Relaxed structures: Fm-3m SrS(100) on I-42d MgSiAs2(101)

4 cells of SrS(100) on 2 of MgSiAs2(101), with [001] along [010]; the film is strained by +1.2% and −2.1% in the plane and +0.4% along its normal. The learned potential PET-MAD placed the film on the substrate, for up to three pairs of terminations. DFT then relaxed up to 6 Å on each side of the interface, with the rest of the substrate held and the rest of the film rigid, and the same atoms of each slab alone.

The interface (40 As, 20 Mg, 24 S, 20 Si and 24 Sr atoms), relaxed in r2SCAN+rVV10:
128
Lattice="5.9008 0 0 0 12.1927 0 0 0 56" pbc="T T F"
As 3.879 5.137 6.898
Mg 3.267 7.622 7.716
As 4.473 9.982 7.894
Mg 0.896 1.239 7.985
As 1.822 3.892 8.023
Si 5.691 5.374 8.547
Si 2.836 11.668 8.486
As 1.031 7.398 9.031
As 4.349 1.261 9.208
Si 5.776 9.337 9.794
Si 3.106 3.167 9.938
As 1.506 10.967 10.369
As 4.457 4.982 10.493
Mg 2.785 6.966 11.104
Mg 0.028 0.725 11.248
As 1.72 2.644 11.797
As 4.617 8.751 11.806
Mg 0 4.532 12.489
Mg 2.95 10.628 12.489
As 4.426 0.419 13.32
As 1.475 6.516 13.32
Si 2.95 2.197 13.779
Si 0 8.294 13.779
As 4.213 4.079 14.425
As 1.262 10.175 14.425
Si 2.95 5.96 15.07
Si 0 12.056 15.07
As 1.475 1.641 15.53
As 4.426 7.738 15.53
Mg 0 3.625 16.361
Mg 2.95 9.722 16.361
As 1.688 5.507 17.007
As 4.638 11.603 17.007
Mg 2.95 1.291 17.652
Mg 0 7.388 17.652
As 4.426 3.275 18.484
As 1.475 9.372 18.484
Si 2.95 5.053 18.943
Si 0 11.15 18.943
As 1.262 0.838 19.589
As 4.213 6.934 19.589
Si 0 2.719 20.234
Si 2.95 8.815 20.234
As 1.475 4.497 20.694
As 4.426 10.594 20.694
Mg 2.95 0.385 21.525
Mg 0 6.481 21.525
As 4.638 2.266 22.171
As 1.688 8.362 22.171
Mg 2.95 4.147 22.816
Mg 0 10.243 22.816
As 1.475 0.035 23.648
As 4.426 6.131 23.648
Si 0 1.813 24.107
Si 2.95 7.909 24.107
As 1.262 3.694 24.753
As 4.213 9.79 24.753
Si 0 5.575 25.398
Si 2.95 11.671 25.398
As 4.426 1.257 25.857
As 1.475 7.353 25.857
Mg 2.95 3.241 26.689
Mg 0 9.337 26.689
As 1.659 11.238 27.303
As 4.694 5.119 27.416
Mg 5.873 0.893 27.978
Mg 2.856 6.884 28.049
As 4.393 8.919 28.713
As 1.431 2.886 28.751
Si 2.94 10.702 29.174
Si 0.024 4.658 29.427
As 4.205 0.356 29.92
As 1.279 6.552 30.173
Si 3.083 2.4 30.349
Si 5.713 8.396 30.626
As 1.537 10.088 30.979
As 4.431 4.093 31.133
Mg 3.139 8.059 31.518
Mg 0.108 12.101 31.705
As 1.526 2.219 32.047
Sr 2.623 5.096 33.746
Sr 2.656 11.225 33.949
S 2.775 8.136 33.999
Sr 5.713 8.187 34.014
S 5.572 11.391 34.031
S 2.603 2.007 34.164
Sr 5.465 2.415 34.164
S 5.622 5.306 34.239
S 2.655 5.166 37.04
Sr 2.687 8.192 37.038
S 5.636 8.299 37.04
S 2.647 11.265 36.995
Sr 5.599 11.31 37.046
Sr 2.608 2.158 37.12
S 5.562 2.154 37.097
Sr 5.604 5.237 37.09
S 2.65 2.149 40.071
Sr 5.6 2.149 40.071
Sr 2.65 5.198 40.071
S 5.6 5.198 40.071
S 2.65 8.246 40.071
Sr 5.6 8.246 40.071
Sr 2.65 11.294 40.071
S 5.6 11.294 40.071
Sr 2.65 2.149 43.096
S 5.6 2.149 43.096
S 2.65 5.198 43.096
Sr 5.6 5.198 43.096
Sr 2.65 8.246 43.096
S 5.6 8.246 43.096
S 2.65 11.294 43.096
Sr 5.6 11.294 43.096
S 2.655 2.152 46.105
Sr 5.604 2.153 46.121
Sr 2.654 5.201 46.121
S 5.605 5.2 46.105
S 2.655 8.248 46.105
Sr 5.604 8.249 46.121
Sr 2.654 11.297 46.121
S 5.605 11.296 46.105
Sr 2.653 2.15 49.066
S 5.604 2.151 49.111
S 2.654 5.199 49.111
Sr 5.604 5.199 49.066
Sr 2.653 8.247 49.066
S 5.604 8.248 49.111
S 2.654 11.296 49.111
Sr 5.604 11.295 49.066

The strained slab of Fm-3m SrS(100) alone (24 S and 24 Sr atoms), relaxed in r2SCAN+rVV10:
48
Lattice="5.9008 0 0 0 12.1927 0 0 0 28.8" pbc="T T F"
S 2.662 2.147 6.871
Sr 5.612 2.146 6.919
Sr 2.662 5.193 6.919
S 5.612 5.194 6.87
S 2.663 8.242 6.868
Sr 5.613 8.242 6.918
Sr 2.662 11.29 6.918
S 5.612 11.289 6.869
Sr 2.661 2.145 9.864
S 5.612 2.146 9.882
S 2.66 5.194 9.881
Sr 5.611 5.194 9.864
Sr 2.661 8.243 9.863
S 5.611 8.242 9.881
S 2.659 11.29 9.882
Sr 5.611 11.29 9.864
S 2.659 2.144 12.891
Sr 5.609 2.144 12.891
Sr 2.659 5.192 12.891
S 5.609 5.192 12.891
S 2.659 8.24 12.891
Sr 5.609 8.24 12.891
Sr 2.659 11.289 12.891
S 5.609 11.289 12.891
Sr 2.659 2.144 15.916
S 5.609 2.144 15.916
S 2.659 5.192 15.916
Sr 5.609 5.192 15.916
Sr 2.659 8.24 15.916
S 5.609 8.24 15.916
S 2.659 11.289 15.916
Sr 5.609 11.289 15.916
S 2.663 2.146 18.925
Sr 5.613 2.147 18.941
Sr 2.663 5.196 18.941
S 5.614 5.195 18.925
S 2.663 8.243 18.925
Sr 5.613 8.244 18.941
Sr 2.663 11.292 18.941
S 5.614 11.291 18.925
Sr 2.662 2.145 21.886
S 5.613 2.146 21.932
S 2.662 5.194 21.932
Sr 5.612 5.193 21.886
Sr 2.662 8.241 21.886
S 5.613 8.242 21.932
S 2.662 11.29 21.932
Sr 5.612 11.289 21.886

The interface (40 As, 20 Mg, 24 S, 20 Si and 24 Sr atoms), relaxed in r2SCAN+rVV10:
128
Lattice="5.9008 0 0 0 12.1927 0 0 0 57.6" pbc="T T F"
As 1.973 11.892 7.168
Mg 0.703 9.879 8.009
Mg 0.472 1.369 8.443
As 1.628 3.747 8.751
As 4.248 9.484 8.942
Si 2.984 11.473 9.209
As 1.258 7.453 9.704
Si 0.31 5.349 9.779
As 4.251 1.155 9.969
Si 3 3.054 10.564
Si 5.794 9.175 10.687
As 1.496 10.916 11.046
As 4.375 4.934 11.079
Mg 2.864 6.967 11.783
Mg 0.037 0.71 11.929
As 1.713 2.647 12.52
As 4.6 8.711 12.617
Mg 0 4.532 13.193
Mg 2.95 10.628 13.193
As 4.426 0.419 14.025
As 1.475 6.516 14.025
Si 2.95 2.197 14.484
Si 0 8.294 14.484
As 4.213 4.079 15.13
As 1.262 10.175 15.13
Si 2.95 5.96 15.775
Si 0 12.056 15.775
As 1.475 1.641 16.234
As 4.426 7.738 16.234
Mg 0 3.625 17.066
Mg 2.95 9.722 17.066
As 1.688 5.507 17.712
As 4.638 11.603 17.712
Mg 2.95 1.291 18.357
Mg 0 7.388 18.357
As 4.426 3.275 19.189
As 1.475 9.372 19.189
Si 2.95 5.053 19.648
Si 0 11.15 19.648
As 1.262 0.838 20.293
As 4.213 6.934 20.293
Si 0 2.719 20.939
Si 2.95 8.815 20.939
As 1.475 4.497 21.398
As 4.426 10.594 21.398
Mg 2.95 0.385 22.23
Mg 0 6.481 22.23
As 4.638 2.266 22.875
As 1.688 8.362 22.875
Mg 2.95 4.147 23.521
Mg 0 10.243 23.521
As 1.475 0.035 24.352
As 4.426 6.131 24.352
Si 0 1.813 24.812
Si 2.95 7.909 24.812
As 1.262 3.694 25.457
As 4.213 9.79 25.457
Si 0 5.575 26.103
Si 2.95 11.671 26.103
As 4.426 1.257 26.562
As 1.475 7.353 26.562
Mg 2.95 3.241 27.393
Mg 0 9.337 27.393
As 1.659 11.258 27.986
As 4.638 5.13 28.068
Mg 2.894 6.968 28.75
Mg 5.783 0.755 28.818
As 4.357 9.018 29.372
As 1.347 2.838 29.491
Si 2.848 10.773 29.925
Si 5.893 4.725 30.026
Si 3.135 2.385 30.835
As 1.289 6.524 30.806
As 4.167 0.316 30.932
Si 5.844 8.494 31.141
As 1.179 10.481 31.557
As 4.545 3.916 31.826
Mg 3.182 6.01 32.651
As 4.526 8.154 32.928
Mg 3.431 10.51 32.892
Sr 3.486 2.332 35.192
S 3.295 5.361 35.189
S 3.505 11.445 35.194
S 0.535 2.301 35.336
Sr 0.38 5.445 35.276
Sr 0.559 11.409 35.282
S 0.678 8.446 35.664
Sr 3.543 8.371 35.65
Sr 0.52 2.313 38.3
S 3.472 2.31 38.289
S 0.47 5.351 38.322
S 0.53 11.475 38.336
Sr 3.424 5.33 38.37
Sr 3.481 11.477 38.375
Sr 0.551 8.415 38.476
S 3.511 8.403 38.512
S 0.521 2.312 41.397
Sr 3.472 2.312 41.397
Sr 0.521 5.361 41.397
S 3.472 5.361 41.397
S 0.521 8.409 41.397
Sr 3.472 8.409 41.397
Sr 0.521 11.457 41.397
S 3.472 11.457 41.397
Sr 0.521 2.312 44.421
S 3.472 2.312 44.421
S 0.521 5.361 44.421
Sr 3.472 5.361 44.421
Sr 0.521 8.409 44.421
S 3.472 8.409 44.421
S 0.521 11.457 44.421
Sr 3.472 11.457 44.421
S 0.526 2.315 47.43
Sr 3.476 2.316 47.447
Sr 0.525 5.364 47.447
S 3.477 5.363 47.43
S 0.526 8.411 47.43
Sr 3.476 8.412 47.447
Sr 0.525 11.46 47.447
S 3.477 11.459 47.43
Sr 0.525 2.313 50.392
S 3.475 2.314 50.437
S 0.525 5.362 50.437
Sr 3.475 5.361 50.392
Sr 0.525 8.409 50.392
S 3.475 8.411 50.437
S 0.525 11.459 50.437
Sr 3.475 11.458 50.392
